Relaxed structures: PdPt on amorphous ZrO2

The learned potential PET-MAD made the oxide and the electrode by melting and quenching. DFT then relaxed the atoms toward forces of 0.1 eV/Å.

A periodic stack of oxide and electrode (O84Pd41Pt40Zr42), relaxed in r2SCAN:
207
Lattice="10.5 0 0 0 10.5 0 0 0 26.4423" pbc="T T T"
O 6.922 5.287 0.013
Zr 3.641 2.493 0.096
Zr 1.365 5.842 0.222
Zr 9.586 9.264 0.643
Zr 10.251 2.281 0.841
O 8.254 7.605 0.808
Zr 6.997 1.004 0.976
O 0.512 7.633 1.049
O 0.696 4.136 1.093
O 3.705 0.365 1.189
O 5.46 2.669 1.203
O 0.458 0.291 1.317
O 5.282 8.011 1.267
O 8.198 2.763 1.382
Zr 6.934 4.391 1.849
O 5.035 5.473 1.804
O 7.905 9.824 1.778
O 2.817 2.616 2.048
O 2.29 5.92 2.147
O 2.783 8.634 2.174
Zr 2.147 0.041 2.489
Zr 7.295 7.971 2.595
Zr 4.042 7.068 2.74
O 6.085 0.854 2.928
O 7.785 5.902 2.913
O 0.062 2.472 2.967
Zr 0.964 7.451 3.044
Zr 1.512 3.979 3.161
Zr 4.561 2.387 3.268
O 9.366 7.883 3.346
O 6.192 3.704 3.67
O 0.248 5.576 3.696
O 0.887 9.443 3.766
O 5.576 7.594 3.91
O 8.816 0.59 4.011
O 3.19 0.819 4.075
O 3.366 3.936 4.201
O 2.641 7.203 4.397
Zr 9.034 6.076 4.724
O 7.554 8.947 4.671
Zr 6.827 0.527 4.779
Zr 9.685 9.443 4.935
Zr 9.77 2.193 4.968
O 5.226 1.921 5.223
O 1.103 3.239 5.169
O 8.865 4.129 5.218
O 7.007 5.942 5.535
Zr 6.581 3.821 5.675
O 0.006 7.5 5.709
O 7.719 2.045 5.781
Zr 6.17 7.778 5.948
O 5.472 9.858 5.918
Zr 3.724 0.437 6.037
O 10.344 0.55 6.038
Zr 2.834 3.829 6.22
Zr 2.308 7.499 6.331
O 4.821 4.334 6.541
O 4.342 7.315 6.595
O 2.491 9.481 6.552
O 2.036 5.531 6.921
O 3.144 2.026 7.131
Pt 8.973 7.416 7.277
Pd 9.089 4.522 7.444
Pd 9.071 10.14 7.627
Pd 4.735 4.555 8.649
Pt 9.207 2.099 8.661
Pd 4.72 7.193 8.702
Pd 4.546 9.765 8.837
Pt 4.468 1.908 8.87
Pd 6.949 3.208 8.884
Pd 7.279 5.87 9
Pd 7.24 8.499 9.004
Pd 6.997 0.594 9.124
Pt 0.826 3.4 9.085
Pt 2.307 5.692 9.059
Pt 0.699 0.526 9.185
Pd 10.122 5.859 9.378
Pd 2.206 8.598 9.457
Pt 10.011 8.556 9.524
Pt 2.947 0.615 10.615
Pd 3.084 3.475 10.716
Pt 5.712 4.414 11.073
Pd 8.424 4.441 11.104
Pt 5.757 7.022 11.073
Pt 5.679 1.779 11.152
Pt 8.434 1.824 11.185
Pt 3.16 6.851 11.186
Pd 5.682 9.64 11.184
Pd 8.395 7.09 11.296
Pt 0.684 1.847 11.45
Pt 8.397 9.714 11.381
Pt 0.667 4.499 11.482
Pt 0.591 7.115 11.513
Pd 0.667 9.73 11.577
Pd 4.187 0.388 13.167
Pt 4.301 3.017 13.168
Pd 6.93 3.104 13.228
Pd 4.289 5.621 13.189
Pd 6.904 5.723 13.249
Pt 4.25 8.273 13.206
Pt 6.868 0.468 13.334
Pt 9.539 3.095 13.394
Pd 9.516 5.744 13.438
Pd 6.858 8.336 13.374
Pt 1.725 3.089 13.505
Pt 1.647 0.472 13.613
Pd 9.507 0.478 13.565
Pt 1.698 5.734 13.567
Pt 1.66 8.356 13.653
Pt 9.488 8.38 13.679
Pt 5.416 4.341 15.319
Pt 5.37 1.733 15.369
Pt 8.057 4.388 15.42
Pd 5.344 7.005 15.381
Pd 5.258 9.618 15.432
Pt 8.008 1.76 15.533
Pd 2.77 1.746 15.632
Pd 2.845 4.347 15.578
Pd 0.168 4.353 15.553
Pt 7.998 7.036 15.553
Pd 0.133 1.696 15.685
Pt 2.777 6.991 15.698
Pd 2.652 9.632 15.731
Pt 7.92 9.659 15.674
Pt 0.11 7.003 15.767
Pt 0.038 9.622 16.074
Pt 6.595 5.683 17.393
Pd 6.604 3.048 17.526
Pt 6.452 0.4 17.636
Pd 6.389 8.281 17.633
Pd 3.85 0.401 17.735
Pt 1.344 2.996 17.703
Pd 3.958 3.026 17.716
Pd 9.26 3.056 17.658
Pt 1.35 5.569 17.67
Pt 3.981 5.716 17.724
Pd 9.207 5.689 17.779
Pd 3.799 8.318 17.828
Pd 1.236 0.395 18.116
Pd 9.082 0.492 18.105
Pd 1.147 8.201 18.142
Pd 8.989 8.343 18.058
O 6.941 3.257 19.517
O 5.88 0.241 19.811
O 4.867 5.373 19.773
O 7.529 8.212 19.925
O 8.764 5.275 19.951
O 3.78 2.145 20.137
Zr 6.889 6.28 20.069
O 8.583 1.214 20.229
O 1.386 7.358 20.172
Zr 0.294 5.586 20.41
Zr 5.266 3.444 20.595
O 2.222 4.926 20.55
Zr 8.588 3.179 20.749
O 0.143 3.436 20.665
Zr 3.46 6.688 20.683
Zr 1.086 9.383 20.7
O 3.26 8.9 20.821
Zr 4.132 0.182 20.935
O 1.751 0.764 20.897
Zr 7.538 10.113 20.866
O 9.615 9.305 21.176
Zr 2.082 2.892 21.258
O 5.472 7.17 21.368
O 6.805 4.683 21.627
O 3.879 3.935 22.056
O 6.025 2.28 22.225
O 10.348 5.821 22.316
O 5.742 9.915 22.297
O 3.226 6.617 22.701
O 3.517 0.99 22.774
O 8.868 3.095 22.815
O 1.094 8.744 22.794
O 8.121 0.135 22.957
O 1.601 3.293 23.248
Zr 5.772 7.906 23.219
Zr 9.532 9.158 23.222
O 7.825 7.892 23.281
Zr 6.53 4.001 23.57
Zr 3.265 4.601 23.84
O 0.026 0.442 23.892
Zr 5.404 1.04 23.886
Zr 10.151 4.662 23.956
O 8.099 5.187 24.084
O 5.199 5.544 24.095
Zr 2.373 7.848 24.125
O 4.198 8.84 24.135
Zr 1.987 0.822 24.328
Zr 8.871 1.621 24.282
O 4.591 3.037 24.497
O 1.624 5.814 24.532
O 6.96 2.222 24.711
O 9.513 8.551 25.204
O 3.888 0.823 25.252
O 9.889 3.042 25.303
O 6.16 7.552 25.267
O 2.075 9.554 25.32
Zr 8.145 6.844 25.365
O 9.973 5.825 25.656
O 1.72 1.998 25.931
O 3.245 7.28 26.044
O 6.024 10.461 25.955
O 3.341 4.593 26.088
O 8.873 0.728 26.271
Zr 5.034 6.119 26.275
Zr 4.179 9.379 26.331

A periodic stack of oxide and electrode (O84Pd41Pt40Zr42), relaxed in r2SCAN:
207
Lattice="10.5 0 0 0 10.5 0 0 0 26.7965" pbc="T T T"
O 8.487 6.647 0.019
O 3.529 8.189 0.195
O 6.382 9.171 0.216
Zr 7.47 0.423 0.365
Zr 2.212 2.652 0.383
Zr 9.373 2.897 0.6
O 3.098 0.832 0.712
Zr 6.9 5.431 0.833
O 0.675 4.149 0.969
O 2.917 5.912 1.349
O 0.258 1.676 1.482
O 7.769 2.084 1.649
O 0.098 6.653 1.614
Zr 2.049 7.911 1.594
Zr 9.078 8.176 1.559
O 5.605 0.512 1.678
O 8.653 4.477 1.791
O 3.35 2.948 2.202
O 0.394 9.138 2.152
O 8.418 10.111 2.18
O 5.883 4.461 2.338
O 7.626 6.999 2.422
O 3.359 9.342 2.514
Zr 3.916 0.998 2.681
Zr 0.044 5.037 2.947
Zr 10.451 0.41 3.024
Zr 3.749 4.847 2.969
Zr 7.409 3.446 3.309
O 1.86 0.909 3.615
O 2.319 7.242 3.576
Zr 7.071 0.133 3.7
O 5.93 8.945 3.658
O 4.859 6.434 3.831
O 6.017 2.028 3.907
O 1.732 4.577 3.94
O 8.848 1.461 3.976
O 9.303 3.991 4.171
Zr 4.026 8.43 4.22
Zr 7.003 7.301 4.343
O 10.151 6.46 4.408
O 8.318 8.922 4.467
O 4.189 0.215 4.666
O 4.075 3.968 4.79
O 7.051 5.169 4.79
O 0.035 10.309 5.183
Zr 1.449 6.876 5.457
Zr 2.078 0.46 5.575
O 2.543 8.828 5.62
O 7.138 0.609 5.715
Zr 9.081 5.176 5.918
Zr 5.112 5.379 5.912
O 5.48 7.455 5.909
Zr 9.251 1.573 6.008
Zr 5.318 1.675 6.018
O 0.752 2.207 6.042
Zr 2.235 3.79 6.029
O 3.076 5.859 6.08
O 8.173 7.037 6.225
O 3.249 1.985 6.257
Zr 9.216 8.882 6.292
O 0.58 5.115 6.466
O 8.601 3.318 6.621
O 5.791 3.534 6.598
O 0.323 7.906 6.8
O 9.125 0.088 7.406
Pd 3.249 9.351 7.601
Pd 5.497 7.824 7.982
Pt 7.712 6.299 8.221
Pt 5.42 0.436 8.414
Pd 0.849 2.573 8.481
Pd 5.958 3.511 8.646
Pd 7.65 9.317 8.649
Pd 8.727 3.803 8.666
Pt 3.061 4.161 8.723
Pd 0.548 5.396 8.83
Pt 3.088 6.853 8.916
Pt 0.982 8.415 8.851
Pt 10.019 0.276 9.307
Pt 2.14 0.402 9.494
Pd 7.606 1.454 9.622
Pt 4.078 2.08 9.985
Pd 9.296 7.543 10.002
Pt 4.167 9.134 9.996
Pt 5.006 5.511 10.169
Pd 7.725 5.333 10.585
Pt 6.475 7.952 10.615
Pd 1.52 2.915 10.924
Pd 9.353 2.902 11.041
Pd 2.387 5.535 11.051
Pt 6.241 3.184 11.233
Pd 1.901 8.692 11.243
Pt 5.702 0.322 11.26
Pt 8.48 9.809 11.277
Pd 10.31 5.456 11.437
Pd 0.422 0.441 11.688
Pt 4.204 7.421 11.959
Pd 3.056 0.857 12.175
Pt 3.806 3.608 12.253
Pt 10.225 8.074 12.437
Pt 7.634 1.471 12.707
Pt 5.717 5.456 12.734
Pd 7.851 6.939 12.759
Pd 8.243 4.229 13.183
Pd 1.417 4.169 13.308
Pt 6.855 9.296 13.296
Pd 1.99 6.775 13.394
Pd 10.132 2.321 13.508
Pt 3.163 9.17 13.688
Pt 9.361 10.232 13.828
Pt 5.065 0.578 13.922
Pt 5.853 3.084 14.026
Pt 9.933 6.093 14.183
Pt 1.389 0.457 14.396
Pt 5.208 7.572 14.369
Pd 3.14 2.383 14.561
Pd 3.984 4.982 14.792
Pd 0.641 8.467 15.023
Pd 6.867 5.565 15.201
Pd 8.034 2.235 15.345
Pd 8.435 8.038 15.281
Pt 1.345 5.309 15.759
Pt 6.998 10.329 15.791
Pt 0.63 2.694 15.908
Pt 3.024 7.385 15.879
Pd 4.238 9.814 16.127
Pt 9.235 4.552 16.154
Pt 9.963 0.095 16.347
Pd 5.113 1.921 16.37
Pt 6.22 7.962 16.724
Pt 2.243 0.935 17.001
Pt 3.03 3.639 16.966
Pt 5.044 5.556 17.278
Pt 7.008 3.645 17.417
Pd 10.264 7 17.372
Pd 1.601 8.916 17.526
Pt 9.267 2.21 17.812
Pd 7.772 6.157 17.761
Pd 8.403 9.109 17.883
Pd 7.001 1.007 18.14
Pd 2.405 6.049 18.148
Pd 4.073 8.093 18.214
Pd 0.298 4.406 18.26
Pd 4.369 0.535 18.634
Pd 4.774 3.252 18.806
Pt 0.348 0.286 18.886
Pd 2.155 2.378 19.172
O 8.089 8.064 19.677
O 4.584 9.24 19.9
O 1.372 4.197 20.119
Zr 10.091 7.862 20.198
O 8.792 2.699 20.641
O 5.759 3.127 20.636
O 1.659 7.705 20.641
Zr 6.398 8.542 20.672
O 10.185 9.92 20.664
Zr 2.586 5.796 20.828
O 9.587 5.908 20.967
Zr 10.159 3.95 21.192
Zr 3.126 9.015 21.401
Zr 4.096 2.313 21.505
O 4.007 6.974 21.639
O 7.347 9.981 21.659
O 2.93 0.564 21.807
O 3.371 4.172 21.856
O 6.756 6.96 21.868
Zr 7.218 2.756 21.974
O 9.6 8.043 22.302
O 5.645 1.362 22.446
O 4.998 9.048 22.432
Zr 9.263 10.071 22.503
O 1.568 5.824 22.685
O 0.758 3.104 22.84
O 8.845 4.169 22.869
Zr 8.572 6.27 22.881
O 1.836 9.095 23.093
O 8.262 1.421 23.209
Zr 5.171 7.002 23.432
O 6.358 3.706 23.499
Zr 6.215 10.312 23.596
O 0.1 0.562 23.699
O 3.542 2.389 23.658
Zr 2.171 0.712 23.783
Zr 2.395 4.11 23.756
Zr 1.353 7.387 24.084
O 7.983 9.377 24.123
Zr 9.766 2.452 24.263
O 7.07 6.51 24.266
O 4.371 5.118 24.362
O 9.889 6.592 24.464
O 3.331 7.323 24.47
O 5.58 8.64 24.761
O 3.448 10.401 24.961
Zr 5.414 3.203 25.095
O 1.368 2.284 25.285
O 1.717 5.3 25.287
O 5.972 0.971 25.504
O 9.636 4.002 25.649
Zr 7.413 8.06 25.6
O 8.848 1.517 26
Zr 3.608 6.13 26.156
O 1.151 7.534 26.239
O 3.676 3.7 26.292
O 6.747 3.857 26.401
Zr 10.473 5.808 26.385
O 5.57 6.444 26.606
Zr 4.455 9.91 26.619
O 8.818 9.23 26.675

A periodic stack of oxide and electrode (O84Pd41Pt40Zr42), relaxed in r2SCAN:
207
Lattice="10.5 0 0 0 10.5 0 0 0 26.6949" pbc="T T T"
Zr 7.179 9.369 0.01
O 2.635 2.118 0.15
Zr 7.262 2.053 0.152
O 9.197 3.103 0.246
Zr 3.515 4.115 0.168
O 5.238 5.356 0.172
O 1.146 8.169 0.486
O 0.519 0.654 0.658
O 8.368 0.481 0.846
O 5.881 0.3 0.998
O 9.036 8.627 1.026
O 2.423 5.655 1.06
O 7.497 6.012 1.182
O 3.083 10.087 1.228
O 10.309 5.682 1.651
O 1.007 3.216 1.759
Zr 5.504 6.606 1.773
O 6.503 8.428 1.829
O 7.098 2.994 1.99
O 4.027 7.9 2.025
Zr 2.082 1.404 2.136
Zr 9.399 3.619 2.249
O 3.791 3.884 2.348
Zr 2.067 8.437 2.298
Zr 9.605 10.283 2.343
Zr 8.882 6.952 2.366
O 4.093 1.348 2.542
Zr 5.009 9.809 2.73
Zr 1.946 4.752 2.947
O 1.124 10.29 2.971
Zr 5.449 2.716 3.144
O 9.632 1.821 3.197
O 10.368 8.249 3.197
O 8.384 4.962 3.363
O 5.675 5.972 3.63
O 2.022 6.724 3.592
O 6.167 0.852 3.752
O 3.302 9.487 3.842
O 8.562 9.921 4.021
O 0.155 4.179 4.102
O 1.95 1.961 4.195
O 8.288 7.166 4.44
O 5.849 8.891 4.551
O 5.333 3.23 5.098
O 2.646 4.646 5.053
Zr 2.167 10.47 5.13
Zr 10.473 2.307 5.171
Zr 9.02 5.245 5.223
Zr 9.804 8.566 5.234
Zr 6.048 7.001 5.258
Zr 7.049 10.358 5.285
O 0.077 0.286 5.514
Zr 2.139 6.566 5.598
O 1.424 8.591 5.691
O 10.481 6.505 5.828
O 4.093 7.038 5.804
O 8.83 3.331 5.952
O 3.586 0.936 6.093
Zr 3.306 2.89 6.148
O 7.098 5.374 6.291
O 8.115 8.913 6.377
O 6.996 1.406 6.571
O 1.351 2.67 6.667
Zr 6.537 3.339 6.82
O 4.694 3.241 7.618
Pd 3.899 7.508 7.818
Pd 1.438 8.701 7.878
Pd 8.633 1.448 8.057
Pt 6.355 6.455 8.135
Pd 6.276 9.193 8.132
Pd 9.212 9.254 8.149
Pd 0.862 1.176 8.167
Pd 4.788 2.436 9.752
Pd 2.302 5.028 9.9
Pt 7.394 2.62 9.969
Pd 4.92 5.055 9.993
Pd 10.21 5.119 9.986
Pt 7.622 5.15 10.022
Pt 2.458 7.623 10.048
Pd 10.383 7.707 10.029
Pd 2.408 10.263 9.978
Pt 2.2 2.427 10.059
Pt 10.058 2.529 10.105
Pt 5.07 7.699 10.144
Pt 7.758 7.799 10.077
Pt 4.977 10.345 10.093
Pt 7.598 10.493 10.109
Pt 10.274 10.358 10.192
Pt 3.641 1.134 12.116
Pd 3.615 3.74 12.059
Pd 6.215 3.768 12.102
Pt 1.055 6.394 12.146
Pd 6.245 1.199 12.188
Pt 0.981 3.782 12.156
Pt 8.833 3.81 12.174
Pt 3.665 6.365 12.151
Pt 6.302 6.395 12.183
Pt 8.936 6.441 12.167
Pt 1.078 9.01 12.243
Pd 3.692 9.014 12.216
Pt 6.323 9.073 12.236
Pt 1.001 1.132 12.253
Pd 8.842 1.193 12.27
Pt 8.94 9.075 12.259
Pt 2.308 2.449 14.271
Pd 4.943 2.452 14.296
Pd 10.135 2.471 14.343
Pt 2.291 5.087 14.273
Pd 4.927 5.058 14.256
Pd 7.547 5.062 14.29
Pd 10.165 5.09 14.316
Pt 2.298 7.684 14.344
Pd 4.934 7.689 14.322
Pt 7.554 7.708 14.311
Pd 7.526 2.464 14.36
Pd 10.181 7.696 14.368
Pt 2.302 10.314 14.362
Pd 4.934 10.34 14.372
Pt 10.145 10.341 14.443
Pd 7.528 10.356 14.397
Pt 0.962 3.714 16.414
Pt 3.619 3.709 16.359
Pt 6.173 6.347 16.42
Pt 8.816 6.366 16.406
Pt 0.951 1.114 16.521
Pd 3.597 1.101 16.486
Pt 6.194 1.127 16.527
Pt 6.201 3.723 16.465
Pd 8.88 3.735 16.488
Pd 0.933 6.333 16.527
Pt 3.55 6.334 16.504
Pd 0.905 9.024 16.509
Pt 3.544 8.989 16.45
Pt 6.15 9.006 16.493
Pd 8.782 9.023 16.519
Pd 8.797 1.119 16.591
Pd 2.374 4.325 18.449
Pd 7.529 5.058 18.451
Pd 7.437 7.646 18.522
Pd 10.045 7.564 18.475
Pt 2.194 7.798 18.523
Pd 7.58 2.407 18.621
Pd 4.828 7.648 18.606
Pd 2.308 1.592 18.742
Pd 7.358 10.273 18.666
Pt 10.148 1.65 18.843
O 4.19 1.319 19.919
O 2.158 9.494 19.868
O 3.996 4.448 19.973
O 1.291 4.943 20.226
O 6.766 3.501 20.331
Zr 4.234 9.816 20.299
O 9.841 8.475 20.353
O 6.329 9.749 20.495
O 9.193 4.867 20.592
Zr 3.093 6.155 20.582
Zr 0.415 10.264 20.723
Zr 4.838 2.958 20.93
O 4.453 7.676 20.922
Zr 10.468 6.493 20.964
Zr 0.076 3.339 21.076
Zr 7.819 8.567 21.167
O 6.805 6.487 21.273
O 1 1.602 21.676
O 1.65 7.169 21.848
Zr 7.592 4.613 21.863
O 8.921 10.268 22.025
O 3.934 10.29 22.236
O 8.85 2.87 22.425
O 9.125 7.085 22.38
O 3.51 2.719 22.545
O 3.699 5.603 22.486
O 1.274 9.743 22.483
O 5.82 3.949 22.627
O 0.643 4.579 22.592
Zr 5.391 6.735 22.755
O 6.349 1.273 22.857
O 6.819 8.56 23.055
Zr 2.334 0.968 23.187
Zr 8.408 1.124 23.408
Zr 2.101 8.141 23.643
O 4.18 8.127 23.661
Zr 5.401 9.962 23.74
Zr 2.287 4.402 23.76
O 7.088 5.879 23.825
Zr 5.396 2.716 24.244
O 1.58 2.461 24.304
Zr 8.623 7.501 24.311
O 4.133 1.045 24.5
O 2.128 6.337 24.669
O 0.226 7.918 24.733
O 9.948 1.115 24.898
O 4.011 4.103 24.873
O 1.951 9.981 24.874
O 8.696 9.385 25.093
O 6.971 0.783 25.154
O 7.095 3.488 25.226
O 9.272 5.961 25.602
O 7.054 7.503 25.744
O 5.204 9.466 25.681
Zr 0.112 9.715 25.838
O 1.411 4.324 25.853
Zr 7.208 5.434 25.949
Zr 0.553 2.429 26.134
Zr 0.763 6.289 26.314
Zr 4.18 0.582 26.549
O 5.154 2.476 26.546

A periodic stack of oxide and electrode (O84Pd41Pt40Zr42), relaxed in r2SCAN:
207
Lattice="10.5 0 0 0 10.5 0 0 0 26.4258" pbc="T T T"
O 8.71 0.667 0.048
Zr 7.292 2.352 0.095
Zr 4.641 7.08 0.127
Zr 4.509 0.043 0.226
O 2.81 6.554 0.579
O 8.838 7.857 1.026
O 0.458 1.774 1.132
O 0.909 4.436 1.089
O 0.618 9.619 1.24
O 4.129 8.843 1.316
O 3.206 1.041 1.396
O 5.674 1.733 1.424
O 6.517 9.685 1.66
O 3.503 4.237 1.823
O 8.442 5.16 1.817
O 0.746 7.092 1.755
O 5.737 6.74 1.901
Zr 9.827 3.392 2.046
O 8.042 2.346 2.09
Zr 2.087 5.577 2.41
Zr 1.475 0.688 2.487
Zr 4.257 2.669 2.647
Zr 10.027 8.323 2.815
Zr 7.196 0.669 3
Zr 5.06 8.404 3.127
O 8.956 10.132 3.148
Zr 7.044 5.658 3.173
O 0.298 4.558 3.529
O 3.337 7.076 3.521
O 0.077 1.974 3.568
O 2.678 1.933 3.731
O 5.612 4.191 3.655
O 8.471 7.176 3.816
O 0.939 9.74 3.927
O 5.543 1.6 4.188
O 6.41 9.586 4.306
O 2.788 4.548 4.425
O 0.574 7.166 4.388
O 8.062 4.482 4.606
O 5.909 6.942 4.565
O 3.846 9.459 4.569
O 8.108 1.516 4.844
Zr 1.291 3.134 4.847
Zr 9.834 0.474 5.003
Zr 2.249 8.212 5.055
Zr 4.311 5.624 5.189
Zr 9.699 5.74 5.16
Zr 6.589 3.091 5.305
Zr 7.548 8.155 5.652
O 9.25 9.237 5.835
Zr 5.24 0.104 5.877
O 0.852 1.448 5.985
O 0.273 4.343 6.141
O 3.229 6.928 6.211
O 5.386 4.403 6.31
O 8.35 6.563 6.434
O 6.12 1.691 6.748
O 6.299 9.233 6.859
Pd 2.518 0.548 7.17
Pd 0.505 8.673 7.227
Pd 0.762 5.852 7.486
Pd 6.758 1.908 8.885
Pd 4.643 4.492 9.05
Pd 6.813 9.704 8.989
Pd 9.485 1.886 9.052
Pd 4.184 9.752 9.094
Pt 4.17 1.911 9.221
Pd 9.683 4.504 9.201
Pd 7.072 7.023 9.167
Pd 9.451 9.768 9.189
Pt 4.461 7.11 9.268
Pt 1.876 7.155 9.342
Pt 9.684 7.154 9.264
Pt 1.606 1.904 9.356
Pd 1.988 4.435 9.38
Pt 1.601 9.765 9.351
Pd 8.151 3.192 11.05
Pt 5.514 0.581 11.201
Pd 8.096 0.592 11.15
Pt 5.509 3.185 11.207
Pt 5.756 5.81 11.239
Pt 0.227 0.587 11.327
Pt 0.389 3.205 11.288
Pt 0.492 5.832 11.334
Pt 3.144 5.761 11.345
Pd 8.363 5.812 11.25
Pd 5.635 8.484 11.29
Pd 8.235 8.46 11.299
Pd 2.904 0.644 11.383
Pd 0.35 8.456 11.409
Pt 3.008 8.477 11.442
Pt 6.831 1.899 13.336
Pd 9.442 1.925 13.342
Pt 6.995 4.525 13.3
Pt 1.594 1.927 13.386
Pd 4.213 1.923 13.374
Pd 1.769 4.53 13.369
Pt 4.358 4.522 13.363
Pt 9.635 4.546 13.362
Pt 6.968 7.164 13.424
Pt 6.848 9.801 13.42
Pt 9.467 9.812 13.433
Pt 1.732 7.136 13.546
Pd 4.339 7.161 13.484
Pt 9.618 7.176 13.503
Pd 1.601 9.78 13.477
Pt 4.251 9.803 13.506
Pt 0.257 0.602 15.501
Pd 2.999 3.233 15.495
Pt 5.618 3.187 15.494
Pt 0.355 3.278 15.463
Pd 8.242 3.252 15.458
Pt 5.705 5.867 15.511
Pt 2.941 0.589 15.563
Pt 8.115 0.629 15.568
Pd 3.05 5.85 15.647
Pt 8.363 5.89 15.569
Pd 8.213 8.503 15.601
Pd 5.532 0.589 15.697
Pd 0.476 5.875 15.684
Pd 0.343 8.473 15.656
Pt 2.963 8.472 15.662
Pd 5.606 8.482 15.682
Pt 1.59 1.939 17.506
Pt 9.497 1.954 17.645
Pt 4.422 4.489 17.57
Pd 7.013 4.511 17.564
Pd 9.624 4.55 17.702
Pd 7.013 7.121 17.723
Pt 1.588 9.825 17.731
Pt 9.453 9.843 17.733
Pd 4.2 1.873 17.808
Pd 6.869 1.947 17.797
Pt 1.794 4.532 17.776
Pd 4.437 7.046 17.813
Pt 9.688 7.222 17.834
Pd 1.851 7.191 17.912
Pd 4.232 9.678 17.888
Pd 6.856 9.782 17.887
O 7.525 6.407 19.621
O 1.366 0.057 19.685
O 1.641 3.879 19.783
O 4.529 8.832 19.911
O 3.719 1.773 19.988
O 7.294 2.466 19.97
O 10.164 7.432 20.004
Zr 8.504 0.814 20.057
O 7.058 9.826 20.072
O 2.248 7.437 20.22
Zr 7.605 4.471 20.305
Zr 1.47 1.969 20.391
Zr 1.01 5.738 20.467
O 5.579 4.881 20.572
Zr 4.524 6.907 20.636
Zr 8.107 8.052 20.571
Zr 4.59 0.041 20.942
Zr 1.047 8.98 20.853
O 9.544 5.046 21.026
O 10.031 1.957 21.128
Zr 4.198 3.488 21.116
O 9.537 9.706 21.093
O 3.132 5.371 21.251
O 6.319 7.381 21.719
O 2.839 10.118 21.794
O 5.134 1.842 22.196
O 2.43 2.636 22.156
O 7.862 0.753 22.354
O 7.666 4.109 22.417
O 0.95 6.025 22.511
O 8.84 7.633 22.485
O 3.93 7.558 22.627
O 5.316 9.725 22.731
Zr 9.034 2.384 22.936
O 0.867 9.064 22.878
Zr 9.383 5.671 22.994
O 4.414 4.21 23.063
Zr 9.343 9.578 23.254
Zr 2.918 5.87 23.372
Zr 6.134 0.84 23.732
Zr 6.001 7.855 23.717
O 10.104 3.904 23.759
Zr 2.918 9.24 23.767
O 9.991 0.908 23.972
Zr 3.239 2.564 24.094
Zr 6.226 4.321 24.181
O 7.433 9.366 24.187
O 7.732 5.873 24.256
O 7.515 2.443 24.376
O 3.85 0.581 24.554
O 4.973 6.122 24.618
O 2.216 7.377 24.593
O 2.423 4.435 24.718
O 5.133 2.704 24.963
O 1.501 2.118 25.168
O 4.595 8.705 25.164
O 9.824 9.039 25.276
O 10.204 6.124 25.482
O 1.866 9.7 25.504
Zr 0.615 3.971 25.609
O 6.309 0.454 25.767
Zr 0.267 0.512 25.924
O 6.795 7.511 25.906
O 6.777 4.412 26.192
Zr 0.975 7.824 26.236
Zr 8.276 6.023 26.344
O 9.243 3.451 26.384
Zr 7.841 9.322 26.368
